Relaxed structures from a DFT study of a vacancy of O at the 180° domain wall on (110) in polar orthorhombic (Pca21) HfO2

They can include metastable forms and reference structures, such as a clean host or a free molecule. Learned potentials proposed many of the starting structures, and made any amorphous part.

The defect with the wall at one place (Hf72O143), relaxed in r2SCAN+rVV10:
215
Lattice="10.0866 0 0 5.0433 7.2485 0 -0.0003 -2.2164 32.4521" pbc="T T T"
O 2.246 2.005 0.066
O 7.29 2.005 0.065
Hf 7.677 3.918 0.712
Hf 12.72 3.918 0.712
Hf 2.429 0.139 0.833
Hf 7.473 0.139 0.833
O 4.59 2.912 1.027
O 9.633 2.912 1.027
O 6.321 5.59 1.014
O 11.364 5.59 1.015
O 8.838 5.638 1.112
O 13.881 5.638 1.112
O 3.762 0.582 2.436
O 8.805 0.582 2.436
O 7.002 3.279 2.519
O 12.046 3.279 2.519
O 1.244 0.603 2.622
O 6.288 0.603 2.622
Hf 5.048 6.066 2.738
Hf 10.091 6.067 2.738
Hf 5.075 2.306 2.889
Hf 10.118 2.306 2.889
O 4.439 4.24 3.414
O 9.482 4.24 3.414
O 6.933 5.735 3.766
O 11.976 5.735 3.766
Hf 7.589 0.45 4.305
Hf 2.545 0.45 4.305
Hf 7.603 3.945 4.434
Hf 12.646 3.945 4.434
O 3.811 2.111 4.615
O 8.854 2.111 4.615
O 9.427 6.654 4.643
O 14.47 6.654 4.642
O 6.333 2.234 4.699
O 11.377 2.235 4.699
O 1.866 -0.124 6.126
O 6.909 -0.124 6.127
O 3.812 4.299 6.102
O 8.856 4.299 6.102
O 6.333 4.407 6.206
O 11.377 4.407 6.207
Hf 5.07 2.582 6.358
Hf 10.113 2.582 6.358
Hf 5.069 6.082 6.481
Hf 10.113 6.082 6.481
O 4.392 0.775 6.999
O 9.435 0.775 6.999
O 6.91 2.273 7.417
O 11.954 2.273 7.417
Hf 7.592 4.222 7.925
Hf 12.635 4.222 7.927
Hf 2.55 0.473 8.054
Hf 7.594 0.474 8.055
O 8.854 5.895 8.204
O 13.897 5.895 8.205
O 4.383 3.17 8.28
O 9.426 3.17 8.28
O 6.33 6.013 8.309
O 11.373 6.013 8.31
O 3.809 0.817 9.721
O 8.852 0.816 9.721
O 1.289 0.935 9.826
O 6.333 0.935 9.827
O 6.905 3.66 9.751
O 11.951 3.661 9.752
Hf 5.073 6.356 9.975
Hf 10.116 6.357 9.975
Hf 5.071 2.607 10.104
Hf 10.116 2.609 10.103
O 4.391 4.557 10.616
O 9.434 4.558 10.612
O 6.917 6.056 11.03
O 11.956 6.054 11.035
Hf 2.55 0.749 11.548
Hf 7.594 0.747 11.55
Hf 7.595 4.247 11.668
Hf 12.639 4.249 11.676
O 3.814 2.422 11.825
O 8.858 2.422 11.822
O 4.389 -0.294 11.906
O 9.431 -0.297 11.903
O 6.335 2.529 11.93
O 11.381 2.533 11.929
O 8.862 4.593 13.328
O 13.903 4.593 13.336
O 1.863 0.181 13.387
O 6.91 0.175 13.39
O 6.337 4.718 13.407
O 11.383 4.72 13.425
Hf 5.085 2.885 13.594
Hf 10.132 2.885 13.597
Hf 5.076 -0.867 13.722
Hf 10.113 -0.867 13.726
O 4.417 1.101 14.269
O 9.458 1.096 14.258
O 6.958 2.587 14.614
O 12.014 2.593 14.622
Hf 7.601 4.521 15.128
Hf 12.65 4.53 15.157
Hf 2.529 0.763 15.291
Hf 7.576 0.765 15.296
O 3.772 -1.023 15.397
O 8.819 -1.017 15.41
O 9.514 3.539 15.51
O 4.492 3.571 15.527
O 1.25 -1.014 15.583
O 6.292 -1.002 15.603
O 6.322 1.181 16.927
O 11.357 1.182 16.913
O 3.805 1.244 17.019
O 8.847 1.218 17.016
O 7.09 3.909 16.99
O 12.136 3.916 17.009
Hf 4.94 -0.559 17.187
Hf 10.022 -0.594 17.206
Hf 10.184 2.902 17.319
Hf 5.161 2.955 17.323
O 9.791 4.817 17.951
O 8.082 -0.88 18.125
O 2.89 -0.831 18.084
Hf 2.509 1.081 18.737
Hf 7.562 1.061 18.733
Hf 12.778 4.528 18.874
Hf 7.727 4.555 18.863
O 8.89 2.746 19.045
O 3.866 2.786 19.022
O 5.65 0.014 19.052
O 10.661 0.032 19.058
O 6.384 2.789 19.146
O 11.417 2.771 19.151
O 3.207 0.448 20.537
O 6.422 4.98 20.495
O 11.456 4.969 20.489
O 8.233 0.433 20.551
O 8.932 5.007 20.653
O 13.979 5.001 20.66
Hf 5.138 3.225 20.774
Hf 10.166 3.214 20.775
Hf 5.115 -0.547 20.923
Hf 10.148 -0.549 20.925
O 5.751 1.389 21.439
O 10.791 1.385 21.443
O 3.252 2.883 21.795
O 8.294 2.885 21.804
Hf 7.64 4.85 22.342
Hf 12.678 4.844 22.342
Hf 2.582 1.095 22.464
Hf 7.624 1.093 22.466
O 1.33 -0.737 22.651
O 6.372 -0.739 22.65
O 3.85 -0.614 22.729
O 8.893 -0.618 22.734
O 5.803 3.797 22.68
O 10.843 3.793 22.68
O 6.375 1.445 24.14
O 11.421 1.446 24.14
O 3.852 1.556 24.236
O 8.896 1.555 24.239
O 8.322 4.273 24.163
O 13.363 4.27 24.16
Hf 5.113 -0.27 24.394
Hf 10.158 -0.269 24.394
Hf 5.117 3.227 24.518
Hf 10.16 3.227 24.519
O 5.79 5.172 25.032
O 10.834 5.173 25.032
O 3.268 -0.575 25.446
O 8.312 -0.575 25.447
Hf 2.596 1.369 25.962
Hf 7.639 1.368 25.963
Hf 7.637 4.867 26.086
Hf 12.68 4.867 26.085
O 6.375 3.042 26.241
O 11.418 3.042 26.242
O 5.798 0.325 26.319
O 10.842 0.325 26.32
O 3.855 3.15 26.339
O 8.897 3.149 26.34
O 6.375 5.215 27.746
O 11.419 5.215 27.746
O 3.282 0.796 27.802
O 8.325 0.796 27.802
O 8.897 5.337 27.829
O 13.941 5.337 27.829
Hf 5.105 3.504 28.01
Hf 10.149 3.504 28.01
Hf 5.119 -0.249 28.141
Hf 10.162 -0.249 28.14
O 5.774 1.714 28.68
O 10.817 1.714 28.681
O 8.269 3.209 29.03
O 13.312 3.209 29.029
Hf 7.633 5.143 29.555
Hf 12.676 5.143 29.555
Hf 2.617 1.383 29.706
Hf 7.66 1.383 29.706
O 1.377 -0.402 29.823
O 6.42 -0.402 29.823
O 5.705 4.17 29.925
O 10.749 4.17 29.926
O 3.903 -0.381 30.008
O 8.946 -0.381 30.009
O 3.87 1.811 31.332
O 8.913 1.811 31.332
O 6.387 1.859 31.43
O 11.431 1.859 31.43
O 8.118 4.537 31.417
O 13.161 4.537 31.417
Hf 5.235 0.062 31.611
Hf 10.278 0.062 31.611
Hf 5.031 3.531 31.732
Hf 10.075 3.531 31.732
O 0.375 -1.804 32.379
O 5.418 -1.804 32.379

The defect with the wall at one place (Hf72O143), relaxed in r2SCAN+rVV10:
215
Lattice="10.0866 0 0 5.0433 7.2485 0 -0.0003 -2.2164 32.4521" pbc="T T T"
O 2.248 2.006 0.065
O 7.292 2.006 0.065
Hf 7.679 3.919 0.712
Hf 12.722 3.919 0.713
Hf 2.431 0.14 0.833
Hf 7.475 0.14 0.833
O 4.592 2.913 1.027
O 9.636 2.913 1.027
O 6.323 5.592 1.014
O 11.366 5.591 1.014
O 8.84 5.639 1.112
O 13.883 5.639 1.112
O 3.764 0.582 2.437
O 8.808 0.582 2.437
O 7.004 3.28 2.519
O 12.048 3.28 2.519
O 1.247 0.603 2.623
O 6.29 0.603 2.623
Hf 5.05 6.066 2.738
Hf 10.093 6.067 2.738
Hf 5.077 2.306 2.889
Hf 10.121 2.306 2.889
O 4.441 4.24 3.414
O 9.484 4.24 3.414
O 6.935 5.734 3.767
O 11.978 5.734 3.767
Hf 2.548 0.45 4.306
Hf 7.591 0.449 4.305
Hf 7.606 3.945 4.435
Hf 12.649 3.945 4.436
O 3.813 2.111 4.616
O 8.857 2.111 4.616
O 9.428 6.652 4.643
O 14.472 6.652 4.643
O 6.336 2.234 4.699
O 11.379 2.234 4.699
O 1.868 -0.124 6.127
O 6.912 -0.125 6.127
O 3.815 4.297 6.103
O 8.859 4.297 6.103
O 6.337 4.406 6.208
O 11.38 4.406 6.209
Hf 5.073 2.58 6.359
Hf 10.116 2.58 6.359
Hf 5.073 6.08 6.481
Hf 10.117 6.08 6.481
O 4.394 0.773 6.998
O 9.438 0.773 6.998
O 6.913 2.271 7.419
O 11.956 2.271 7.42
Hf 7.595 4.22 7.928
Hf 12.638 4.22 7.931
Hf 2.554 0.471 8.056
Hf 7.598 0.472 8.056
O 8.857 5.892 8.205
O 13.901 5.892 8.205
O 4.387 3.169 8.282
O 9.43 3.168 8.282
O 6.334 6.011 8.31
O 11.377 6.011 8.311
O 3.815 0.815 9.719
O 8.858 0.813 9.719
O 1.294 0.931 9.831
O 6.337 0.931 9.83
O 6.909 3.656 9.754
O 11.954 3.658 9.757
Hf 5.076 6.351 9.976
Hf 10.118 6.353 9.976
Hf 5.074 2.606 10.105
Hf 10.12 2.607 10.105
O 4.39 4.553 10.62
O 9.433 4.553 10.615
O 6.914 6.047 11.035
O 11.953 6.046 11.04
Hf 2.555 0.745 11.549
Hf 7.599 0.745 11.549
Hf 7.598 4.246 11.676
Hf 12.641 4.249 11.685
O 3.816 2.421 11.826
O 8.86 2.419 11.824
O 4.389 -0.304 11.901
O 9.433 -0.307 11.9
O 6.335 2.535 11.937
O 11.382 2.538 11.937
O 8.861 4.587 13.34
O 1.865 0.182 13.372
O 6.917 0.18 13.374
O 13.902 4.591 13.353
O 6.339 4.707 13.442
O 11.384 4.707 13.458
Hf 5.077 2.881 13.595
Hf 10.128 2.879 13.602
Hf 5.082 -0.869 13.723
Hf 10.119 -0.869 13.726
O 4.395 1.086 14.238
O 9.44 1.077 14.236
O 6.916 2.576 14.651
O 11.972 2.579 14.661
Hf 7.602 4.519 15.162
Hf 12.647 4.522 15.2
Hf 2.549 0.766 15.295
Hf 7.597 0.774 15.296
O 8.864 6.193 15.438
O 8.869 -1.055 15.468
O 1.298 -0.957 15.55
O 4.403 3.497 15.544
O 9.438 3.473 15.523
O 6.343 -0.945 15.552
O 3.81 1.111 16.948
O 8.858 1.113 16.955
O 6.336 1.237 17.035
O 11.368 1.231 17.037
O 6.924 3.927 16.994
O 11.939 3.939 17.02
Hf 5.077 -0.598 17.212
Hf 10.117 -0.62 17.217
Hf 5.087 2.908 17.338
Hf 10.097 2.895 17.352
O 9.445 4.864 17.884
O 1.909 -0.885 18.232
O 6.962 -0.893 18.223
Hf 7.59 1.037 18.758
Hf 2.556 1.054 18.75
Hf 7.536 4.534 18.904
Hf 12.589 4.535 18.914
O 8.799 2.741 19.03
O 3.764 2.799 18.977
O 9.505 0.016 19.112
O 4.482 0.084 19.126
O 6.28 2.753 19.219
O 11.318 2.752 19.22
O 11.346 4.963 20.539
O 2.067 0.436 20.613
O 7.107 0.43 20.62
O 6.311 4.956 20.552
O 8.829 5.011 20.631
O 13.876 5.011 20.63
Hf 4.943 3.221 20.806
Hf 9.979 3.213 20.813
Hf 5.143 -0.567 20.935
Hf 10.193 -0.575 20.936
O 4.758 1.35 21.572
O 9.799 1.337 21.564
O 7.939 2.936 21.727
O 12.979 2.939 21.705
Hf 12.588 4.849 22.367
Hf 7.549 4.851 22.369
Hf 2.71 1.074 22.481
Hf 7.752 1.067 22.486
O 3.861 -0.723 22.67
O 8.905 -0.73 22.67
O 5.59 3.838 22.679
O 10.637 3.835 22.681
O 1.343 -0.676 22.765
O 6.384 -0.679 22.767
O 6.424 1.51 24.095
O 11.468 1.512 24.093
O 8.227 4.21 24.174
O 13.266 4.207 24.169
O 3.896 1.533 24.272
O 8.94 1.532 24.272
Hf 5.134 -0.252 24.394
Hf 10.179 -0.253 24.394
Hf 5.11 3.233 24.543
Hf 10.154 3.234 24.545
O 5.743 5.169 25.066
O 10.786 5.17 25.068
O 3.244 -0.58 25.416
O 8.288 -0.581 25.415
Hf 2.598 1.378 25.959
Hf 7.641 1.377 25.96
Hf 7.627 4.87 26.085
Hf 12.67 4.871 26.084
O 5.799 0.339 26.302
O 10.842 0.339 26.302
O 6.374 3.039 26.271
O 11.417 3.039 26.272
O 3.85 3.154 26.346
O 8.894 3.152 26.348
O 3.279 0.795 27.795
O 8.322 0.794 27.795
O 6.373 5.228 27.751
O 11.416 5.228 27.751
O 8.896 5.342 27.826
O 13.939 5.342 27.826
Hf 5.106 3.511 28.012
Hf 10.15 3.511 28.013
Hf 5.12 -0.244 28.138
Hf 10.164 -0.244 28.138
O 5.768 1.714 28.683
O 10.811 1.713 28.683
O 8.266 3.212 29.03
O 13.309 3.212 29.03
Hf 7.634 5.147 29.554
Hf 12.678 5.148 29.554
Hf 2.617 1.386 29.704
Hf 7.66 1.386 29.704
O 1.378 -0.399 29.824
O 6.422 -0.399 29.824
O 5.707 4.172 29.927
O 10.751 4.172 29.927
O 3.906 -0.377 30.002
O 8.949 -0.377 30.002
O 3.871 1.812 31.331
O 8.914 1.813 31.331
O 6.389 1.861 31.43
O 11.432 1.861 31.43
O 8.121 4.542 31.417
O 13.164 4.541 31.417
Hf 5.237 0.064 31.61
Hf 10.28 0.064 31.61
Hf 5.032 3.533 31.732
Hf 10.076 3.533 31.733
O 0.377 -1.802 32.379
O 5.421 -1.802 32.379
